Relaxed point defects in Cu2ZnSiS4 (Pmn21)

Each is one defect in a periodic cell, named by the atoms that it adds and removes. Nearby atoms may have rearranged, and its site needn't be the most stable one. Unless it was free, the lattice is the bulk crystal's, which may come from another functional.

Al in place of one Si atom (AlCu40S80Si19Zn20, charge -1), relaxed in r2SCAN:
160
Lattice="-14.6215 0 0 -7.3108 -6.41 12.2325 -7.3108 12.8201 6.1162" pbc="T T T"
S -14.622 4.353 2.114
S -7.312 4.364 2.099
S -12.687 1.06 2.283
S -9.225 1.062 2.292
S -5.397 1.061 2.294
S -1.933 1.063 2.282
S -10.961 4.122 2.296
S -3.665 4.122 2.297
Si -10.963 2.109 3.019
Si -3.658 2.109 3.02
Zn -7.313 2.236 3.023
Cu -16.463 -1.096 3.082
Cu -12.78 -1.098 3.084
Cu -9.148 -1.102 3.082
Cu -5.472 -1.103 3.084
Zn -14.619 2.212 3.068
Cu -16.481 5.314 3.067
Cu -12.765 5.317 3.07
Cu -9.158 5.305 3.079
Cu -5.467 5.308 3.081
S -18.285 2.053 5.16
S -10.957 2.054 5.159
S -18.291 8.489 5.162
S -10.954 8.488 5.163
S -14.621 2.191 5.346
S -9.037 5.346 5.349
S -5.586 5.346 5.349
S -16.435 5.389 5.323
S -12.809 5.391 5.325
S -16.361 -1.086 5.352
S -12.884 -1.086 5.353
S -9.046 -1.069 5.354
S -5.578 -1.067 5.355
S -7.312 2.285 5.368
S -14.624 8.685 5.38
S -7.312 8.696 5.373
Zn -18.279 -2.244 6.086
Zn -10.967 -2.243 6.088
Si -14.622 -2.122 6.073
Si -7.311 -2.113 6.075
Cu -16.444 1.086 6.134
Cu -12.796 1.088 6.135
Cu -9.123 1.099 6.137
Cu -5.499 1.102 6.138
Zn -18.255 4.208 6.064
Zn -10.989 4.208 6.066
Al -14.621 4.302 6.076
Si -7.311 4.306 6.07
Cu -20.119 7.509 6.137
Cu -16.459 7.517 6.141
Cu -12.791 7.521 6.142
Cu -9.125 7.508 6.138
Zn -18.272 10.602 6.092
Zn -10.961 10.602 6.091
Si -14.62 10.7 6.076
Si -7.308 10.713 6.076
S -14.623 -2.052 8.22
S -7.312 -2.049 8.22
S -7.31 4.363 8.217
S -21.932 10.771 8.221
S -14.621 10.763 8.221
S -14.622 4.377 8.315
S -18.279 -2.28 8.43
S -10.966 -2.28 8.43
S -20.01 1.062 8.408
S -16.546 1.069 8.408
S -12.696 1.069 8.409
S -9.229 1.064 8.409
S -18.282 4.129 8.425
S -10.964 4.129 8.426
S -20.005 7.475 8.41
S -16.549 7.47 8.414
S -12.692 7.47 8.415
S -9.234 7.476 8.411
S -18.277 10.543 8.433
S -10.965 10.544 8.431
Si -18.278 -4.296 9.135
Si -10.968 -4.296 9.136
Zn -14.625 -4.176 9.135
Zn -7.313 -4.171 9.147
Si -18.273 2.117 9.128
Si -10.968 2.117 9.128
Zn -7.307 2.236 9.131
Zn -14.622 2.272 9.145
Si -18.269 8.523 9.135
Si -10.971 8.523 9.135
Zn -21.929 8.64 9.138
Zn -14.62 8.628 9.134
Cu -20.092 -1.1 9.201
Cu -16.465 -1.093 9.191
Cu -12.78 -1.093 9.19
Cu -9.152 -1.099 9.201
Cu -20.088 5.308 9.197
Cu -16.472 5.308 9.226
Cu -12.772 5.31 9.227
Cu -9.155 5.306 9.193
S -18.274 -4.361 11.276
S -10.971 -4.362 11.277
S -18.277 2.049 11.278
S -10.966 2.049 11.278
S -18.274 8.452 11.283
S -10.97 8.451 11.282
S -14.623 -4.128 11.48
S -7.312 -4.128 11.486
S -20.204 -1.066 11.47
S -16.358 -1.064 11.463
S -12.892 -1.063 11.462
S -9.046 -1.067 11.471
S -21.933 2.28 11.478
S -14.623 2.275 11.504
S -23.663 5.34 11.466
S -20.198 5.339 11.469
S -16.357 5.349 11.497
S -12.883 5.348 11.497
S -21.933 8.677 11.483
S -14.623 8.691 11.485
Zn -18.281 -2.235 12.198
Zn -10.973 -2.235 12.199
Si -21.935 -2.114 12.212
Si -14.624 -2.11 12.188
Cu -20.12 1.103 12.249
Zn -18.271 4.171 12.204
Zn -10.964 4.171 12.204
Si -21.93 4.294 12.192
Si -14.62 4.294 12.204
Cu -20.116 -5.303 12.254
Cu -16.434 -5.311 12.255
Cu -12.812 -5.309 12.258
Cu -9.128 -5.306 12.251
Cu -16.439 1.097 12.26
Cu -12.805 1.098 12.258
Cu -9.124 1.101 12.251
Cu -23.749 7.502 12.252
Cu -20.118 7.504 12.253
Cu -16.431 7.515 12.264
Cu -12.814 7.516 12.264
S -21.932 4.356 14.337
S -14.621 4.36 14.353
S -23.858 1.076 14.518
S -20.004 1.077 14.516
S -16.544 1.066 14.531
S -12.693 1.065 14.529
S -25.588 4.139 14.544
S -18.278 4.138 14.545
S -23.858 7.473 14.522
S -20.01 7.473 14.524
S -16.544 7.478 14.532
S -12.702 7.478 14.532
Si -25.585 2.121 15.253
Si -18.276 2.12 15.254
Zn -21.931 2.223 15.267
Zn -14.617 2.23 15.259
Cu -23.772 5.308 15.313
Cu -20.094 5.309 15.317
Cu -16.465 5.311 15.316
Cu -12.779 5.312 15.319
S -23.66 5.349 17.584
S -20.201 5.349 17.586
S -27.51 5.354 17.587
S -16.351 5.354 17.585

Mg in place of one Cu atom (Cu15MgS32Si8Zn8, charge +1), loosely relaxed in r2SCAN:
64
Lattice="7.3108 6.41 -6.1162 7.3108 -6.41 -6.1162 -7.3108 6.41 -6.1162" pbc="T T T"
S 7.309 4.353 -16.253
S 5.39 7.47 -16.068
Cu 5.469 5.306 -15.282
S 10.97 2.04 -13.187
S 3.736 2.12 -13.214
S 3.663 8.421 -13.201
S 7.315 2.286 -12.976
S 1.728 5.352 -13.008
S 5.595 5.354 -13.015
Mg 1.804 1.067 -12.278
Zn 3.673 4.256 -12.251
Si 7.315 4.298 -12.274
Cu 5.514 1.082 -12.202
Cu 9.128 1.105 -12.218
Cu 12.804 1.07 -12.218
Cu 1.813 7.513 -12.221
Cu 5.512 7.507 -12.22
S 7.31 -2.019 -10.134
S 0.002 4.38 -10.133
S 7.308 4.358 -10.132
S 9.236 1.064 -9.953
S 1.926 7.481 -9.954
S 5.375 7.462 -9.955
S 3.662 -2.291 -9.921
S 10.963 -2.272 -9.939
S 1.901 1.079 -9.867
S 5.374 1.07 -9.941
S 3.646 4.133 -9.92
S -1.916 7.48 -9.942
Cu 1.844 -1.127 -9.16
Cu 5.462 -1.094 -9.157
Cu 9.156 -1.092 -9.16
Si 3.671 2.133 -9.192
Si 10.964 2.104 -9.227
Zn 7.322 2.226 -9.225
Zn -0.069 2.272 -9.177
Cu -1.85 5.312 -9.161
Cu 1.84 5.327 -9.161
Cu 5.469 5.305 -9.163
Si 3.654 8.514 -9.211
Zn 0.015 8.638 -9.193
S 3.643 2.064 -7.058
S 7.231 -4.069 -6.919
S 1.735 -1.071 -6.889
S 5.564 -1.042 -6.889
S 7.293 2.247 -6.877
S 0.004 2.302 -6.852
S -5.558 5.207 -6.926
S -1.736 5.343 -6.893
S 5.588 5.332 -6.893
S 1.73 5.362 -6.897
Zn 3.654 -2.242 -6.165
Si 7.294 -2.056 -6.154
Zn 3.635 4.196 -6.162
Si 7.283 4.242 -6.156
Si 0.008 4.32 -6.16
Cu 1.806 1.086 -6.093
Cu 5.474 1.107 -6.089
Zn -3.579 4.099 -6.129
S 3.669 -2.295 -3.823
S 1.915 1.074 -3.808
Zn -0.036 2.255 -3.174
Cu 1.854 -1.11 -3.086
Si 3.667 2.127 -3.142

Mg in place of one Cu atom (Cu15MgS32Si8Zn8, charge -1), loosely relaxed in r2SCAN:
64
Lattice="7.3108 6.41 -6.1162 7.3108 -6.41 -6.1162 -7.3108 6.41 -6.1162" pbc="T T T"
S 7.301 4.32 -16.178
S 5.397 7.428 -16.08
Cu 5.489 5.28 -15.252
S 3.573 2.05 -13.163
S 10.91 2.08 -13.197
S 3.678 8.266 -13.213
S 5.57 5.304 -12.977
S 1.703 5.415 -12.982
S 7.267 2.238 -12.944
Mg 1.554 0.717 -12.316
Zn 3.611 4.2 -12.266
Cu 5.424 1.087 -12.189
Cu 9.107 1.092 -12.195
Cu 12.733 1.056 -12.232
Si 7.298 4.255 -12.245
Cu 5.555 7.478 -12.197
Cu 1.677 7.672 -12.24
Si 0.023 11.298 -12.227
S 7.311 -2.035 -10.133
S 0.003 4.361 -10.139
S 7.307 4.379 -10.108
S 1.912 7.476 -9.961
S 3.686 -2.308 -9.926
S 10.941 -2.303 -9.892
S 1.9 1.035 -9.901
S 5.391 1.085 -9.918
S 9.199 1.082 -9.93
S 3.615 4.089 -9.934
S -1.958 7.47 -9.926
S 5.366 7.452 -9.941
Cu 1.821 -1.154 -9.152
Si 3.647 2.091 -9.193
Si 10.978 2.056 -9.229
Zn -0.047 2.232 -9.215
Cu -1.845 5.301 -9.159
Cu 1.839 5.322 -9.158
Cu 5.42 5.277 -9.15
Si 3.635 8.511 -9.213
Zn -0.015 8.642 -9.186
Cu 5.469 -1.081 -9.14
Cu 9.143 -1.081 -9.14
Zn 7.31 2.294 -9.056
S 3.623 1.972 -7.058
S -5.068 5.051 -7.048
S 7.182 -4.051 -6.913
S 1.711 -1.099 -6.871
S 5.583 -0.958 -6.864
S 0.001 2.305 -6.873
S -1.676 5.342 -6.891
S 1.74 5.343 -6.886
S 5.265 5.329 -6.911
S 7.283 2.602 -6.796
Zn 3.682 -2.21 -6.196
Si 7.289 -2.042 -6.168
Si 0.031 4.33 -6.163
Cu 1.764 1.061 -6.09
Cu 5.593 1.267 -6.087
Zn -3.371 3.938 -6.138
Zn 3.564 4.089 -6.133
S 3.727 -2.357 -3.874
S 1.89 1.054 -3.817
Zn -0.043 2.241 -3.151
Cu 1.924 -1.149 -3.129
Si 3.624 2.099 -3.088

Mg in place of one Cu atom (Cu15MgS32Si8Zn8, charge +1), relaxed in HSE06:
64
Lattice="7.3108 6.41 -6.1162 7.3108 -6.41 -6.1162 -7.3108 6.41 -6.1162" pbc="T T T"
S 7.31 4.354 -16.267
S 5.378 7.48 -16.054
Cu 5.471 5.305 -15.278
S 10.97 2.043 -13.213
S 3.728 2.115 -13.237
S 3.658 8.423 -13.221
S 7.313 2.302 -12.988
S 1.726 5.341 -12.996
S 5.604 5.346 -13
Mg 1.797 1.072 -12.277
Zn 3.677 4.245 -12.253
Si 7.318 4.297 -12.281
Cu 5.515 1.093 -12.2
Cu 9.127 1.113 -12.216
Cu 12.799 1.079 -12.216
Cu 1.81 7.519 -12.216
Cu 5.511 7.514 -12.216
S 7.31 -2.022 -10.154
S 7.305 4.358 -10.154
S 0.004 4.374 -10.141
S 3.663 -2.311 -9.929
S 10.965 -2.283 -9.943
S 1.917 1.086 -9.859
S 5.371 1.074 -9.927
S 9.237 1.073 -9.939
S 3.646 4.117 -9.921
S -1.931 7.485 -9.934
S 1.923 7.49 -9.937
S 5.377 7.478 -9.938
Cu 1.847 -1.133 -9.156
Cu 5.461 -1.102 -9.155
Cu 9.156 -1.097 -9.159
Si 3.68 2.133 -9.198
Si 10.96 2.105 -9.231
Zn 7.317 2.239 -9.228
Zn -0.066 2.273 -9.182
Cu -1.851 5.308 -9.157
Cu 1.842 5.324 -9.153
Cu 5.469 5.304 -9.163
Si 3.651 8.509 -9.223
Zn 0.005 8.646 -9.206
S 3.645 2.059 -7.079
S 7.228 -4.044 -6.92
S 1.729 -1.075 -6.874
S 5.57 -1.064 -6.876
S 0.005 2.316 -6.858
S 7.296 2.27 -6.881
S -5.574 5.196 -6.91
S -1.725 5.34 -6.879
S 5.596 5.327 -6.884
S 1.725 5.351 -6.877
Zn 3.649 -2.252 -6.161
Zn 3.644 4.187 -6.167
Si 7.272 4.244 -6.152
Si 0.006 4.318 -6.166
Si 7.3 -2.05 -6.146
Cu 1.806 1.093 -6.089
Cu 5.479 1.106 -6.092
Zn -3.576 4.095 -6.14
S 3.668 -2.311 -3.821
S 1.933 1.072 -3.796
Si 3.665 2.131 -3.153
Zn -0.021 2.257 -3.18
Cu 1.853 -1.119 -3.083

Mg in place of one Cu atom (Cu15MgS32Si8Zn8, charge -1), relaxed in HSE06:
64
Lattice="7.3108 6.41 -6.1162 7.3108 -6.41 -6.1162 -7.3108 6.41 -6.1162" pbc="T T T"
S 7.299 4.323 -16.211
S 5.379 7.43 -16.072
Cu 5.49 5.273 -15.253
S 3.554 2.042 -13.179
S 10.912 2.084 -13.215
S 3.677 8.257 -13.232
S 7.262 2.253 -12.951
S 5.578 5.293 -12.964
S 1.701 5.408 -12.966
Mg 1.548 0.714 -12.313
Zn 3.614 4.188 -12.274
Si 7.297 4.253 -12.252
Cu 5.416 1.093 -12.188
Cu 9.106 1.101 -12.191
Cu 12.729 1.059 -12.236
Cu 5.56 7.478 -12.196
Cu 1.666 7.688 -12.241
Si 0.016 11.308 -12.239
S 7.315 -2.047 -10.149
S 0.006 4.354 -10.149
S 7.307 4.379 -10.13
S 3.69 -2.327 -9.935
S 10.941 -2.322 -9.899
S 1.91 1.049 -9.89
S 5.398 1.095 -9.904
S 9.205 1.092 -9.913
S 3.617 4.073 -9.941
S -1.973 7.476 -9.913
S 1.916 7.486 -9.947
S 5.358 7.462 -9.928
Cu 1.821 -1.159 -9.159
Si 3.658 2.091 -9.202
Si 10.977 2.059 -9.231
Zn -0.056 2.227 -9.223
Cu -1.846 5.297 -9.155
Cu 1.844 5.319 -9.153
Si 3.635 8.511 -9.218
Zn -0.023 8.652 -9.198
Cu 5.471 -1.088 -9.137
Cu 9.147 -1.086 -9.137
Cu 5.422 5.273 -9.143
Zn 7.314 2.313 -9.049
S 3.619 1.954 -7.084
S -5.063 5.047 -7.032
S 7.189 -4.029 -6.905
S 1.702 -1.108 -6.864
S 0.002 2.324 -6.879
S -1.664 5.335 -6.879
S 1.742 5.338 -6.869
S 5.262 5.319 -6.893
S 5.589 -0.967 -6.848
S 7.286 2.647 -6.793
Zn 3.682 -2.215 -6.196
Si 7.292 -2.035 -6.163
Si 0.037 4.33 -6.168
Cu 1.758 1.063 -6.088
Cu 5.603 1.282 -6.087
Zn -3.361 3.926 -6.145
Zn 3.562 4.067 -6.138
S 3.727 -2.372 -3.872
S 1.897 1.063 -3.804
Cu 1.924 -1.152 -3.123
Si 3.621 2.1 -3.087
Zn -0.044 2.239 -3.144
